Relaxed point defects in WSe2 (P63/mmc)

Each is one defect in a periodic cell, named by the atoms that it adds and removes. Nearby atoms may have rearranged, and its site needn't be the most stable one. Unless it was free, the lattice is the bulk crystal's, which may come from another functional.

One interstitial Mo atom (MoSe36W18, charge +4, atomic moments summing to 3.7 μB), relaxed in r2SCAN+rVV10:
55
Lattice="9.8993 0 0 4.9497 8.5731 0 0 0 13.1494" pbc="T T T"
Se 1.656 0.952 1.725
Se 4.951 0.952 1.68
Se 8.242 0.953 1.717
Se 3.301 3.81 1.677
Se 6.606 3.812 1.665
Se 9.901 3.818 1.688
Se 4.949 6.662 1.719
Se 8.259 6.664 1.691
Se 11.545 6.664 1.693
W 3.318 1.916 3.346
W 6.575 1.919 3.345
W 4.951 4.73 3.343
W 8.24 4.753 3.348
W 9.892 1.924 3.373
W 11.55 4.754 3.351
W 6.613 7.6 3.376
W 9.896 7.622 3.353
W 13.175 7.604 3.376
Se 1.663 0.961 5.004
Se 4.954 0.966 5.01
Se 8.237 0.963 5.007
Se 3.311 3.809 5.009
Se 6.594 3.807 5.01
Se 9.9 3.822 5.015
Se 4.951 6.651 5.009
Se 8.26 6.662 5.016
Se 11.542 6.663 5.019
Se 3.307 1.91 8.124
Se 6.588 1.911 8.127
Se 9.898 1.922 8.134
Se 4.948 4.751 8.128
Se 8.254 4.766 8.132
Se 11.537 4.764 8.133
Se 6.611 7.61 8.136
Se 9.895 7.607 8.132
Se 13.185 7.611 8.138
W 1.673 0.969 9.766
W 4.953 0.951 9.789
W 8.235 0.973 9.767
W 3.298 3.819 9.792
W 6.609 3.819 9.795
W 9.897 3.843 9.8
W 4.957 6.649 9.769
W 8.274 6.654 9.798
W 11.53 6.657 9.796
Se 3.304 1.909 11.45
Se 9.9 1.911 11.423
Se 6.606 7.62 11.426
Se 13.192 7.62 11.417
Se 6.59 1.909 11.452
Se 4.947 4.755 11.455
Se 8.242 4.761 11.477
Se 11.547 4.763 11.466
Se 9.897 7.621 11.463
Mo -0.001 0 13.146

One interstitial Mo atom (MoSe36W18, charge +2, atomic moments summing to 3.7 μB), relaxed in r2SCAN+rVV10:
55
Lattice="9.8993 0 0 4.9497 8.5731 0 0 0 13.1494" pbc="T T T"
Se 1.712 0.999 1.724
Se 4.962 0.974 1.693
Se 8.25 0.988 1.725
Se 3.316 3.82 1.688
Se 6.616 3.826 1.673
Se 9.918 3.83 1.685
Se 4.972 6.671 1.73
Se 8.27 6.686 1.686
Se 11.559 6.681 1.688
W 8.255 4.772 3.342
W 11.565 4.774 3.349
W 3.339 1.934 3.378
W 6.591 1.934 3.357
W 9.921 1.932 3.369
W 4.965 4.746 3.352
W 6.632 7.636 3.369
W 9.912 7.635 3.351
W 13.193 7.626 3.369
Se 1.677 0.976 5.024
Se 4.977 0.967 5.028
Se 8.259 0.975 5.012
Se 3.32 3.838 5.026
Se 6.614 3.826 5.018
Se 9.913 3.834 5.012
Se 4.968 6.675 5.008
Se 8.271 6.677 5.014
Se 11.558 6.679 5.018
Se 3.29 1.894 8.125
Se 6.577 1.896 8.129
Se 9.881 1.898 8.134
Se 4.936 4.739 8.131
Se 8.235 4.747 8.125
Se 11.528 4.735 8.116
Se 6.589 7.598 8.13
Se 9.872 7.606 8.115
Se 13.172 7.597 8.118
W 1.656 0.947 9.774
W 4.937 0.938 9.792
W 8.216 0.937 9.774
W 3.284 3.799 9.794
W 6.593 3.801 9.801
W 9.884 3.827 9.791
W 4.927 6.641 9.774
W 8.257 6.639 9.786
W 11.509 6.639 9.764
Se 9.877 1.902 11.413
Se 6.598 7.585 11.418
Se 9.886 7.599 11.45
Se 13.136 7.574 11.419
Se 3.29 1.891 11.455
Se 6.578 1.887 11.457
Se 4.93 4.744 11.458
Se 8.233 4.747 11.47
Se 11.532 4.753 11.455
Mo -0.001 0 13.146

One interstitial Mo atom (MoSe36W18, atomic moments summing to 1.8 μB), loosely relaxed in r2SCAN+rVV10:
55
Lattice="9.8993 0 0 4.9497 8.5731 0 0 0 13.1494" pbc="T T T"
Se 1.605 0.944 1.743
Se 4.941 0.971 1.69
Se 8.263 0.983 1.718
Se 3.287 3.816 1.675
Se 6.594 3.82 1.687
Se 9.89 3.812 1.689
Se 4.968 6.709 1.745
Se 8.238 6.687 1.694
Se 11.549 6.689 1.688
W 4.927 4.752 3.347
W 11.538 4.77 3.345
W 3.296 1.921 3.36
W 6.578 1.915 3.369
W 9.881 1.946 3.41
W 8.245 4.779 3.354
W 6.626 7.613 3.421
W 9.886 7.634 3.353
W 13.171 7.633 3.385
Se 1.658 0.976 5.046
Se 4.941 0.972 5.02
Se 8.229 0.97 5.044
Se 3.293 3.822 5.013
Se 6.586 3.825 5.011
Se 9.897 3.853 5.03
Se 4.935 6.662 5.028
Se 8.277 6.666 5.045
Se 11.534 6.676 5.019
Se 3.316 1.898 8.124
Se 6.572 1.907 8.098
Se 9.914 1.911 8.115
Se 4.952 4.72 8.112
Se 8.262 4.748 8.131
Se 11.556 4.75 8.13
Se 6.62 7.605 8.098
Se 9.908 7.601 8.123
Se 13.191 7.596 8.098
W 8.222 0.961 9.722
W 4.969 6.627 9.733
W 1.678 0.94 9.758
W 4.964 0.939 9.79
W 3.311 3.804 9.798
W 6.603 3.794 9.789
W 9.921 3.821 9.796
W 8.269 6.658 9.774
W 11.551 6.651 9.783
Se 6.611 1.887 11.45
Se 9.882 1.863 11.399
Se 6.586 7.591 11.425
Se 13.242 7.628 11.398
Se 3.3 1.885 11.455
Se 4.959 4.761 11.455
Se 8.254 4.753 11.456
Se 11.561 4.758 11.467
Se 9.907 7.602 11.453
Mo 14.842 8.569 13.145

One interstitial Mo atom (MoSe36W18, charge -2), relaxed in r2SCAN+rVV10:
55
Lattice="9.8993 0 0 4.9497 8.5731 0 0 0 13.1494" pbc="T T T"
Mo 3.258 1.905 0.46
Se 1.574 0.918 1.717
Se 4.992 0.943 1.718
Se 8.242 0.974 1.739
Se 6.586 3.812 1.714
Se 9.926 3.807 1.731
Se 3.306 3.888 1.698
Se 4.957 6.664 1.73
Se 8.252 6.699 1.731
Se 11.548 6.672 1.719
W 6.594 1.928 3.404
W 9.87 1.916 3.421
W 4.951 4.765 3.401
W 8.245 4.762 3.37
W 11.533 4.789 3.419
W 6.583 7.602 3.414
W 9.906 7.598 3.415
W 13.187 7.613 3.387
W 3.294 1.903 3.461
Se 4.959 0.946 5.058
Se 8.229 0.941 5.064
Se 1.63 0.951 5.061
Se 3.294 3.828 5.061
Se 6.616 3.83 5.058
Se 9.882 3.828 5.061
Se 4.927 6.67 5.066
Se 8.248 6.658 5.053
Se 11.567 6.685 5.074
Se 3.307 1.901 8.089
Se 6.634 1.918 8.075
Se 9.88 1.907 8.079
Se 4.989 4.766 8.081
Se 8.262 4.76 8.145
Se 11.521 4.769 8.08
Se 6.594 7.588 8.078
Se 9.908 7.579 8.078
Se 13.203 7.614 8.132
W 1.606 0.918 9.709
W 5.019 0.912 9.702
W 3.305 3.878 9.708
W 8.254 0.976 9.773
W 6.595 3.791 9.777
W 9.933 3.781 9.779
W 11.535 6.649 9.766
W 4.978 6.651 9.772
W 8.25 6.706 9.776
Se 3.318 1.903 11.273
Se 6.576 1.888 11.444
Se 9.927 1.878 11.447
Se 4.937 4.739 11.439
Se 11.574 4.746 11.441
Se 8.257 4.763 11.43
Se 6.595 7.643 11.443
Se 9.909 7.637 11.436
Se 13.199 7.613 11.426

One interstitial Mo atom (MoSe36W18, charge -4), relaxed in r2SCAN+rVV10:
55
Lattice="9.8993 0 0 4.9497 8.5731 0 0 0 13.1494" pbc="T T T"
Mo 3.275 1.898 0.502
Se 1.497 0.875 1.619
Se 5.069 0.91 1.642
Se 3.319 3.936 1.644
Se 6.605 3.818 1.709
Se 9.913 3.808 1.715
Se 8.252 6.688 1.721
Se 11.54 6.663 1.749
Se 8.242 0.988 1.757
Se 4.964 6.657 1.751
W 3.291 1.899 3.359
W 9.879 1.946 3.43
W 6.594 1.96 3.424
W 4.984 4.742 3.419
W 8.253 4.767 3.387
W 11.519 4.753 3.423
W 6.613 7.588 3.429
W 9.877 7.595 3.425
W 13.19 7.617 3.387
Se 1.667 0.968 5.035
Se 4.922 0.966 5.035
Se 3.298 3.783 5.036
Se 8.234 0.944 5.066
Se 6.627 3.834 5.089
Se 9.881 3.825 5.081
Se 4.932 6.668 5.065
Se 8.248 6.656 5.076
Se 11.562 6.675 5.065
Se 3.304 1.902 8.095
Se 6.627 1.921 8.079
Se 9.873 1.904 8.073
Se 4.986 4.767 8.089
Se 11.522 4.772 8.083
Se 6.585 7.594 8.067
Se 9.908 7.584 8.074
Se 13.197 7.617 8.135
Se 8.265 4.766 8.155
W 1.599 0.915 9.709
W 5.008 0.906 9.708
W 3.296 3.874 9.713
W 8.249 0.979 9.776
W 6.597 3.794 9.781
W 9.943 3.769 9.782
W 4.978 6.658 9.776
W 8.243 6.729 9.775
W 11.527 6.652 9.77
Se 3.301 1.898 11.328
Se 6.567 1.893 11.45
Se 4.935 4.741 11.442
Se 8.265 4.773 11.427
Se 9.901 7.646 11.45
Se 13.196 7.616 11.435
Se 9.934 1.873 11.461
Se 11.576 4.743 11.452
Se 6.594 7.659 11.458

One interstitial Mo atom (MoSe36W18, charge +6, atomic moments summing to 1.9 μB), relaxed in r2SCAN+rVV10:
55
Lattice="9.8993 0 0 4.9497 8.5731 0 0 0 13.1494" pbc="T T T"
Se 1.66 0.932 1.746
Se 4.967 0.939 1.707
Se 3.318 3.799 1.703
Se 6.624 3.799 1.687
Se 9.921 3.812 1.716
Se 8.283 6.65 1.722
Se 11.562 6.651 1.726
Se 8.273 0.939 1.751
Se 4.967 6.66 1.75
W 3.329 1.903 3.373
W 6.595 1.909 3.372
W 9.913 1.927 3.408
W 4.972 4.718 3.369
W 8.254 4.736 3.382
W 11.57 4.741 3.388
W 6.637 7.585 3.408
W 9.917 7.613 3.391
W 13.191 7.59 3.414
Se 1.681 0.95 5.029
Se 4.97 0.963 5.034
Se 8.259 0.956 5.029
Se 3.335 3.795 5.032
Se 6.61 3.794 5.036
Se 9.919 3.817 5.05
Se 4.971 6.639 5.033
Se 8.283 6.651 5.045
Se 11.56 6.653 5.052
Se 3.288 1.884 8.084
Se 6.566 1.886 8.09
Se 9.877 1.898 8.102
Se 4.93 4.719 8.085
Se 8.239 4.743 8.1
Se 11.513 4.741 8.104
Se 6.59 7.581 8.106
Se 9.878 7.574 8.102
Se 13.168 7.587 8.107
W 1.658 0.946 9.722
W 4.932 0.924 9.745
W 8.211 0.952 9.727
W 3.278 3.795 9.747
W 4.936 6.609 9.727
W 6.594 3.8 9.753
W 9.876 3.819 9.766
W 8.254 6.628 9.764
W 11.519 6.634 9.763
Se 3.286 1.886 11.41
Se 6.566 1.887 11.413
Se 9.882 1.876 11.385
Se 4.927 4.725 11.42
Se 8.224 4.737 11.448
Se 11.53 4.738 11.432
Se 6.575 7.597 11.386
Se 9.881 7.598 11.429
Se 13.189 7.604 11.387
Mo 4.947 8.554 13.143

One interstitial Mo atom (MoSe36W18, charge -3, atomic moments summing to 0.9 μB), loosely relaxed in r2SCAN+rVV10:
55
Lattice="9.8993 0 0 4.9497 8.5731 0 0 0 13.1494" pbc="T T T"
Mo 3.257 1.882 0.503
Se 1.423 0.839 1.626
Se 3.321 3.931 1.635
Se 5.077 0.931 1.672
Se 8.221 0.984 1.744
Se 6.602 3.82 1.702
Se 9.887 3.816 1.695
Se 4.929 6.64 1.718
Se 8.236 6.674 1.7
Se 11.541 6.664 1.707
W 3.278 1.908 3.351
W 9.868 1.941 3.409
W 6.602 1.967 3.429
W 4.984 4.748 3.411
W 8.244 4.771 3.374
W 11.517 4.756 3.384
W 6.571 7.59 3.384
W 9.886 7.613 3.372
W 13.182 7.617 3.366
Se 1.655 0.965 5.018
Se 4.919 0.966 5.021
Se 3.288 3.797 5.021
Se 4.931 6.674 5.047
Se 8.24 6.68 5.034
Se 11.535 6.675 5.028
Se 8.241 0.95 5.056
Se 6.625 3.844 5.084
Se 9.88 3.829 5.058
Se 3.316 1.9 8.112
Se 6.638 1.921 8.103
Se 9.886 1.906 8.098
Se 4.992 4.767 8.112
Se 11.539 4.771 8.104
Se 6.6 7.59 8.089
Se 9.915 7.586 8.101
Se 13.207 7.613 8.149
Se 8.273 4.765 8.169
W 1.61 0.909 9.723
W 5.022 0.91 9.731
W 3.306 3.869 9.736
W 8.261 0.968 9.794
W 6.612 3.798 9.799
W 9.95 3.781 9.799
W 4.985 6.662 9.794
W 8.252 6.712 9.796
W 11.543 6.651 9.791
Se 3.309 1.889 11.326
Se 6.592 1.891 11.465
Se 9.939 1.876 11.469
Se 11.583 4.747 11.468
Se 4.949 4.75 11.454
Se 8.276 4.767 11.453
Se 6.606 7.648 11.474
Se 9.914 7.635 11.465
Se 13.209 7.615 11.459

One interstitial Mo atom (MoSe36W18, charge -1, atomic moments summing to 0.9 μB), relaxed in r2SCAN+rVV10:
55
Lattice="9.8993 0 0 4.9497 8.5731 0 0 0 13.1494" pbc="T T T"
Mo 3.226 1.874 0.446
Se 1.531 0.899 1.741
Se 4.992 0.957 1.736
Se 8.227 0.97 1.735
Se 6.591 3.815 1.719
Se 9.912 3.807 1.731
Se 3.312 3.86 1.731
Se 4.941 6.655 1.731
Se 8.243 6.691 1.729
Se 11.543 6.672 1.715
W 6.599 1.934 3.414
W 9.855 1.908 3.417
W 4.962 4.76 3.411
W 8.244 4.765 3.376
W 11.535 4.779 3.403
W 6.572 7.593 3.412
W 9.898 7.608 3.399
W 13.181 7.619 3.385
W 3.285 1.9 3.458
Se 1.625 0.946 5.065
Se 4.956 0.949 5.061
Se 8.228 0.942 5.072
Se 3.293 3.826 5.062
Se 6.622 3.832 5.071
Se 9.886 3.826 5.059
Se 4.924 6.67 5.067
Se 8.251 6.665 5.052
Se 11.552 6.679 5.06
Se 3.315 1.905 8.083
Se 6.64 1.918 8.079
Se 9.885 1.911 8.083
Se 4.993 4.773 8.083
Se 8.265 4.761 8.139
Se 11.528 4.773 8.082
Se 6.602 7.591 8.08
Se 9.911 7.584 8.08
Se 13.208 7.616 8.129
W 1.618 0.924 9.705
W 5.021 0.919 9.703
W 3.314 3.878 9.705
W 8.262 0.972 9.774
W 6.604 3.799 9.776
W 9.933 3.793 9.776
W 4.981 6.658 9.773
W 8.258 6.698 9.774
W 11.544 6.656 9.769
Se 3.325 1.91 11.254
Se 6.588 1.89 11.436
Se 9.933 1.885 11.439
Se 4.944 4.747 11.434
Se 11.577 4.75 11.435
Se 8.262 4.763 11.431
Se 6.606 7.645 11.436
Se 9.912 7.636 11.433
Se 13.205 7.615 11.428

One interstitial Mo atom (MoSe36W18, charge +1, atomic moments summing to 2.8 μB), relaxed in r2SCAN+rVV10:
55
Lattice="9.8993 0 0 4.9497 8.5731 0 0 0 13.1494" pbc="T T T"
Se 1.666 0.93 1.73
Se 4.952 0.96 1.695
Se 8.231 0.983 1.714
Se 3.302 3.808 1.673
Se 6.604 3.811 1.681
Se 9.905 3.805 1.682
Se 4.993 6.692 1.742
Se 8.259 6.669 1.692
Se 11.556 6.672 1.683
W 4.943 4.736 3.345
W 8.253 4.76 3.348
W 11.556 4.757 3.34
W 3.31 1.918 3.36
W 6.579 1.917 3.371
W 9.897 1.913 3.372
W 6.643 7.6 3.411
W 9.901 7.616 3.353
W 13.186 7.623 3.366
Se 1.664 0.964 5.031
Se 4.949 0.957 5.022
Se 8.244 0.96 5.022
Se 3.305 3.815 5.015
Se 6.598 3.819 5.017
Se 9.91 3.816 5.01
Se 8.289 6.648 5.039
Se 4.947 6.654 5.017
Se 11.554 6.664 5.012
Se 3.294 1.873 8.124
Se 6.559 1.888 8.097
Se 9.902 1.883 8.119
Se 4.939 4.72 8.126
Se 8.25 4.718 8.118
Se 11.544 4.721 8.121
Se 6.604 7.577 8.113
Se 9.899 7.58 8.114
Se 13.185 7.573 8.105
W 8.205 0.937 9.724
W 1.662 0.913 9.77
W 4.947 0.921 9.783
W 3.293 3.779 9.796
W 6.596 3.777 9.787
W 9.906 3.801 9.79
W 4.951 6.624 9.763
W 8.269 6.62 9.765
W 11.539 6.619 9.775
Se 9.856 1.845 11.394
Se 6.589 1.868 11.444
Se 6.617 7.553 11.422
Se 9.897 7.577 11.44
Se 13.182 7.607 11.405
Se 3.293 1.864 11.453
Se 4.943 4.732 11.454
Se 8.244 4.726 11.454
Se 11.547 4.729 11.462
Mo 4.949 8.555 13.142

One interstitial Mo atom (MoSe36W18, charge +3, atomic moments summing to 0.9 μB), relaxed in r2SCAN+rVV10:
55
Lattice="9.8993 0 0 4.9497 8.5731 0 0 0 13.1494" pbc="T T T"
Se 3.306 3.786 1.647
Se 6.613 3.789 1.635
Se 1.663 0.928 1.697
Se 4.957 0.927 1.651
Se 8.249 0.934 1.692
Se 9.908 3.793 1.659
Se 4.959 6.639 1.688
Se 8.264 6.64 1.66
Se 11.552 6.641 1.663
W 3.325 1.891 3.318
W 6.583 1.896 3.313
W 9.9 1.901 3.346
W 4.959 4.707 3.311
W 8.248 4.73 3.318
W 11.557 4.73 3.32
W 6.622 7.575 3.347
W 9.902 7.596 3.322
W 13.183 7.58 3.344
Se 1.671 0.935 4.984
Se 4.96 0.938 4.985
Se 8.243 0.936 4.986
Se 3.318 3.784 4.985
Se 6.6 3.782 4.985
Se 9.907 3.797 4.993
Se 4.957 6.625 4.986
Se 8.268 6.635 4.994
Se 11.548 6.637 4.995
Se 3.3 1.899 8.14
Se 6.581 1.901 8.141
Se 4.942 4.739 8.142
Se 8.248 4.755 8.15
Se 6.606 7.6 8.149
Se 9.892 1.912 8.15
Se 11.53 4.752 8.151
Se 9.888 7.598 8.15
Se 13.178 7.601 8.152
W 4.946 0.94 9.814
W 1.666 0.956 9.791
W 8.226 0.961 9.789
W 3.291 3.806 9.815
W 6.601 3.806 9.818
W 9.889 3.83 9.825
W 4.949 6.635 9.789
W 8.265 6.641 9.822
W 11.524 6.646 9.818
Se 9.89 1.898 11.447
Se 6.598 7.603 11.444
Se 13.187 7.608 11.438
Se 3.297 1.896 11.473
Se 6.584 1.896 11.475
Se 4.94 4.743 11.477
Se 8.235 4.748 11.5
Se 11.542 4.75 11.488
Se 9.892 7.609 11.485
Mo 4.948 8.558 13.143

One interstitial Mo atom (MoSe36W18, charge +2, atomic moments summing to 3.7 μB), relaxed in HSE06:
55
Lattice="9.8993 0 0 4.9497 8.5731 0 0 0 13.1494" pbc="T T T"
Se 4.965 0.976 1.716
Se 8.258 0.989 1.746
Se 3.319 3.823 1.712
Se 6.619 3.829 1.696
Se 9.921 3.832 1.711
Se 4.975 6.68 1.75
Se 8.272 6.689 1.711
Se 11.561 6.684 1.712
Se 1.717 1.003 1.751
W 4.968 4.752 3.348
W 8.257 4.774 3.346
W 3.342 1.937 3.377
W 6.596 1.936 3.353
W 9.923 1.933 3.37
W 11.566 4.776 3.352
W 6.634 7.639 3.37
W 9.914 7.637 3.354
W 13.195 7.628 3.368
Se 1.682 0.98 5.006
Se 4.981 0.97 5.008
Se 8.262 0.978 4.993
Se 3.325 3.842 5.006
Se 6.615 3.829 4.998
Se 9.915 3.837 4.995
Se 4.97 6.677 4.989
Se 8.274 6.68 4.996
Se 11.561 6.682 4.999
Se 3.288 1.891 8.143
Se 6.574 1.893 8.147
Se 4.933 4.736 8.148
Se 8.233 4.744 8.144
Se 11.524 4.731 8.136
Se 6.587 7.595 8.15
Se 9.867 7.603 8.134
Se 13.167 7.593 8.137
Se 9.878 1.895 8.154
W 1.653 0.945 9.775
W 4.935 0.936 9.789
W 8.215 0.934 9.773
W 3.282 3.797 9.79
W 6.591 3.799 9.797
W 9.88 3.821 9.795
W 4.925 6.64 9.773
W 8.253 6.637 9.789
W 11.506 6.636 9.765
Se 3.287 1.889 11.431
Se 6.576 1.884 11.432
Se 9.873 1.893 11.393
Se 4.928 4.741 11.432
Se 8.229 4.745 11.447
Se 11.53 4.749 11.431
Se 6.591 7.584 11.397
Se 9.883 7.597 11.427
Se 13.131 7.57 11.392
Mo -0.001 0 13.146

One interstitial Mo atom (MoSe36W18, charge +1, atomic moments summing to 2.8 μB), relaxed in HSE06:
55
Lattice="9.8993 0 0 4.9497 8.5731 0 0 0 13.1494" pbc="T T T"
Se 4.952 0.961 1.719
Se 8.226 0.984 1.736
Se 3.301 3.81 1.697
Se 6.605 3.812 1.706
Se 9.903 3.804 1.708
Se 8.256 6.672 1.719
Se 11.555 6.675 1.709
Se 1.656 0.924 1.754
Se 4.99 6.703 1.764
W 4.943 4.744 3.339
W 11.552 4.758 3.342
W 3.304 1.917 3.354
W 6.577 1.92 3.373
W 9.892 1.91 3.372
W 8.251 4.761 3.352
W 6.638 7.602 3.415
W 9.899 7.617 3.355
W 13.184 7.627 3.367
Se 1.663 0.968 5.011
Se 4.944 0.959 5
Se 8.241 0.963 5.006
Se 3.306 3.817 4.99
Se 6.596 3.824 4.998
Se 9.908 3.817 4.992
Se 4.944 6.656 4.999
Se 8.288 6.65 5.021
Se 11.552 6.665 4.993
Se 3.296 1.872 8.143
Se 6.56 1.887 8.115
Se 9.904 1.881 8.136
Se 4.94 4.72 8.144
Se 8.253 4.712 8.137
Se 11.543 4.719 8.145
Se 6.608 7.574 8.13
Se 9.904 7.577 8.135
Se 13.186 7.569 8.124
W 8.21 0.935 9.72
W 1.664 0.909 9.768
W 4.95 0.92 9.78
W 3.296 3.778 9.794
W 6.597 3.775 9.783
W 9.905 3.792 9.796
W 4.957 6.627 9.764
W 8.271 6.617 9.762
W 11.545 6.62 9.782
Se 9.858 1.834 11.371
Se 3.293 1.862 11.426
Se 6.593 1.865 11.416
Se 4.945 4.732 11.427
Se 8.244 4.725 11.429
Se 11.548 4.727 11.439
Se 6.622 7.552 11.4
Se 9.896 7.575 11.417
Se 13.193 7.612 11.381
Mo 4.949 8.555 13.142

One interstitial Mo atom (MoSe36W18, atomic moments summing to 1.9 μB), relaxed in HSE06:
55
Lattice="9.8993 0 0 4.9497 8.5731 0 0 0 13.1494" pbc="T T T"
Se 4.941 0.974 1.713
Se 8.253 0.98 1.732
Se 3.286 3.819 1.699
Se 6.593 3.822 1.709
Se 9.887 3.814 1.71
Se 8.235 6.689 1.716
Se 11.547 6.691 1.71
Se 1.602 0.941 1.756
Se 4.962 6.716 1.76
W 4.928 4.758 3.342
W 11.534 4.772 3.344
W 3.289 1.921 3.352
W 6.576 1.921 3.369
W 9.875 1.943 3.399
W 8.242 4.779 3.354
W 6.62 7.613 3.416
W 9.883 7.634 3.353
W 13.167 7.634 3.382
Se 1.653 0.979 5.017
Se 4.935 0.974 4.996
Se 8.227 0.972 5.02
Se 3.292 3.824 4.988
Se 6.584 3.83 4.992
Se 9.894 3.85 5.007
Se 4.932 6.664 5.006
Se 8.274 6.668 5.02
Se 11.53 6.677 4.997
Se 3.319 1.897 8.146
Se 6.575 1.905 8.122
Se 9.916 1.909 8.137
Se 4.955 4.723 8.136
Se 6.622 7.601 8.123
Se 9.913 7.599 8.146
Se 13.195 7.594 8.126
Se 8.264 4.743 8.15
Se 11.557 4.748 8.155
W 8.229 0.961 9.727
W 4.974 6.63 9.744
W 1.682 0.939 9.761
W 4.966 0.939 9.79
W 3.315 3.802 9.799
W 6.606 3.793 9.789
W 9.92 3.815 9.801
W 8.273 6.653 9.773
W 11.558 6.651 9.79
Se 3.302 1.882 11.433
Se 6.613 1.884 11.427
Se 9.887 1.857 11.384
Se 4.962 4.76 11.434
Se 8.255 4.751 11.434
Se 11.562 4.754 11.444
Se 6.596 7.594 11.412
Se 9.907 7.599 11.429
Se 13.245 7.632 11.386
Mo 14.844 8.569 13.145

One interstitial Mo atom (MoSe36W18, charge -1, atomic moments summing to 0.8 μB), relaxed in HSE06:
55
Lattice="9.8993 0 0 4.9497 8.5731 0 0 0 13.1494" pbc="T T T"
Mo 3.231 1.874 0.46
Se 6.587 3.812 1.743
Se 11.543 6.672 1.738
Se 1.533 0.901 1.755
Se 4.989 0.956 1.757
Se 8.227 0.969 1.757
Se 9.91 3.806 1.752
Se 3.31 3.854 1.752
Se 4.939 6.654 1.754
Se 8.241 6.69 1.75
W 3.28 1.898 3.449
W 6.597 1.928 3.412
W 9.854 1.906 3.413
W 4.957 4.76 3.41
W 8.241 4.764 3.375
W 11.535 4.778 3.4
W 6.569 7.594 3.408
W 9.898 7.609 3.396
W 13.179 7.618 3.385
Se 1.623 0.946 5.042
Se 4.951 0.95 5.037
Se 8.228 0.941 5.049
Se 3.29 3.823 5.038
Se 6.618 3.831 5.046
Se 9.884 3.826 5.033
Se 4.923 6.669 5.044
Se 8.248 6.664 5.028
Se 11.549 6.678 5.037
Se 3.316 1.905 8.106
Se 6.641 1.919 8.103
Se 9.887 1.912 8.106
Se 4.994 4.774 8.106
Se 11.531 4.774 8.106
Se 6.605 7.591 8.104
Se 9.913 7.586 8.104
Se 8.267 4.763 8.158
Se 13.21 7.617 8.152
W 1.625 0.929 9.709
W 5.018 0.924 9.708
W 3.317 3.872 9.71
W 8.265 0.974 9.774
W 6.607 3.802 9.776
W 9.934 3.796 9.775
W 4.984 6.66 9.773
W 8.262 6.698 9.774
W 11.545 6.657 9.769
Se 3.324 1.91 11.26
Se 6.588 1.891 11.414
Se 9.937 1.885 11.416
Se 4.944 4.746 11.412
Se 11.58 4.749 11.413
Se 8.264 4.764 11.406
Se 6.608 7.648 11.414
Se 9.913 7.64 11.411
Se 13.207 7.615 11.403

One interstitial Mo atom (MoSe36W18, charge -2), relaxed in HSE06:
55
Lattice="9.8993 0 0 4.9497 8.5731 0 0 0 13.1494" pbc="T T T"
Mo 3.257 1.907 0.477
Se 1.579 0.921 1.731
Se 4.984 0.947 1.736
Se 6.58 3.809 1.734
Se 9.927 3.806 1.75
Se 3.306 3.882 1.713
Se 11.547 6.672 1.739
Se 8.242 0.973 1.759
Se 4.955 6.664 1.75
Se 8.25 6.702 1.751
W 6.592 1.924 3.4
W 9.871 1.914 3.416
W 4.948 4.766 3.398
W 8.242 4.761 3.365
W 11.534 4.788 3.414
W 6.58 7.605 3.409
W 9.905 7.602 3.409
W 13.185 7.613 3.384
W 3.29 1.902 3.457
Se 4.957 0.947 5.035
Se 8.229 0.94 5.038
Se 1.628 0.951 5.039
Se 3.292 3.828 5.037
Se 6.613 3.829 5.031
Se 9.881 3.828 5.034
Se 4.926 6.67 5.04
Se 8.247 6.658 5.026
Se 11.564 6.685 5.048
Se 3.309 1.901 8.114
Se 6.635 1.917 8.101
Se 9.881 1.907 8.104
Se 4.99 4.765 8.106
Se 11.523 4.768 8.104
Se 6.595 7.588 8.103
Se 9.91 7.58 8.103
Se 8.263 4.761 8.167
Se 13.204 7.614 8.156
W 1.612 0.921 9.713
W 5.017 0.916 9.709
W 3.308 3.872 9.714
W 8.257 0.976 9.775
W 6.598 3.792 9.778
W 9.936 3.782 9.779
W 11.535 6.648 9.767
W 4.981 6.651 9.773
W 8.253 6.707 9.777
Se 3.318 1.902 11.283
Se 6.576 1.889 11.424
Se 9.931 1.877 11.427
Se 4.937 4.737 11.42
Se 11.576 4.744 11.42
Se 8.259 4.763 11.405
Se 6.597 7.646 11.423
Se 9.91 7.639 11.416
Se 13.201 7.612 11.403

One interstitial Mo atom (MoSe36W18, charge -3, atomic moments summing to 0.9 μB), relaxed in HSE06:
55
Lattice="9.8993 0 0 4.9497 8.5731 0 0 0 13.1494" pbc="T T T"
Mo 3.262 1.89 0.516
Se 1.431 0.856 1.634
Se 5.074 0.932 1.682
Se 6.595 3.819 1.733
Se 9.897 3.814 1.728
Se 3.32 3.922 1.671
Se 8.239 6.682 1.729
Se 11.544 6.666 1.741
Se 8.221 0.984 1.772
Se 4.935 6.646 1.755
W 3.287 1.904 3.343
W 9.863 1.934 3.409
W 6.595 1.965 3.428
W 4.981 4.751 3.418
W 8.242 4.768 3.376
W 11.52 4.762 3.393
W 6.578 7.599 3.391
W 9.886 7.609 3.384
W 13.179 7.616 3.379
Se 1.663 0.972 4.994
Se 4.915 0.966 5.003
Se 8.238 0.951 5.04
Se 3.289 3.789 5.003
Se 9.883 3.829 5.037
Se 4.935 6.679 5.033
Se 8.242 6.677 5.018
Se 11.537 6.674 5.02
Se 6.627 3.845 5.067
Se 3.313 1.899 8.13
Se 6.636 1.919 8.117
Se 9.884 1.906 8.112
Se 4.992 4.763 8.128
Se 11.536 4.769 8.119
Se 6.598 7.586 8.106
Se 9.916 7.582 8.116
Se 8.272 4.763 8.182
Se 13.205 7.613 8.165
W 1.613 0.913 9.72
W 5.018 0.912 9.726
W 3.306 3.865 9.735
W 8.262 0.973 9.787
W 6.612 3.796 9.793
W 9.949 3.78 9.793
W 11.542 6.649 9.785
W 4.985 6.659 9.787
W 8.254 6.713 9.789
Se 3.304 1.885 11.33
Se 6.583 1.889 11.436
Se 9.943 1.873 11.441
Se 4.945 4.741 11.43
Se 11.583 4.742 11.441
Se 8.273 4.767 11.416
Se 9.911 7.641 11.435
Se 13.207 7.615 11.422
Se 6.604 7.653 11.442
